Relaxed structures: Pm-3m SrMg(110) on Pm-3m TiRu(110)

1 cell of SrMg(110) on 2 of TiRu(110), with [001] along [1-10]; the film is strained by +3.7% and +3.7% in the plane and −2.1% along its normal. The learned potential PET-MAD placed the film on the substrate, for up to three pairs of terminations. DFT then relaxed up to 6 Å on each side of the interface, with the rest of the substrate held and the rest of the film rigid, and the same atoms of each slab alone.

The interface (4 Mg, 12 Ru, 4 Sr and 12 Ti atoms), relaxed in r2SCAN+rVV10:
32
Lattice="0 4.3326 0 -6.1272 0 0 0 0 35.84" pbc="T T F"
Ti -6.122 2.167 6.838
Ti -3.058 2.167 6.838
Ru -4.587 4.33 7.005
Ru -1.523 4.33 7.005
Ru -4.593 2.165 9.033
Ru -1.529 2.165 9.033
Ti -6.123 4.332 8.966
Ti -3.059 4.332 8.966
Ti -3.065 2.166 11.178
Ti -0.002 2.166 11.178
Ru -4.594 4.332 11.203
Ru -1.531 4.332 11.203
Ru -4.594 2.162 13.345
Ru -1.534 2.162 13.345
Ti 0 4.331 13.331
Ti -3.064 4.326 13.355
Ti 0 2.163 15.498
Ru -4.588 4.324 15.498
Ru -1.54 4.324 15.498
Ti -3.064 2.153 15.588
Ti 0 0.008 17.532
Ru -4.609 2.161 17.612
Ru -1.518 2.161 17.612
Ti -3.063 4.288 17.782
Mg -3.062 2.051 19.961
Sr 0 4.088 20.477
Sr -3.065 4.129 23.182
Mg -0.003 1.943 23.286
Mg -3.062 1.941 26.139
Sr -0.001 4.108 26.068
Mg -0.002 1.94 28.841
Sr -3.064 4.109 28.987

The strained slab of Pm-3m SrMg(110) alone (4 Mg and 4 Sr atoms), relaxed in r2SCAN+rVV10:
8
Lattice="0 4.3326 0 -6.1272 0 0 0 0 22.4" pbc="T T F"
Sr -0.008 4.061 6.839
Mg -3.073 1.892 7.003
Mg -0.009 1.888 9.671
Sr -3.07 4.058 9.785
Sr -0.002 4.054 12.643
Mg -3.063 1.888 12.714
Mg -0.004 1.887 15.415
Sr -3.066 4.056 15.561
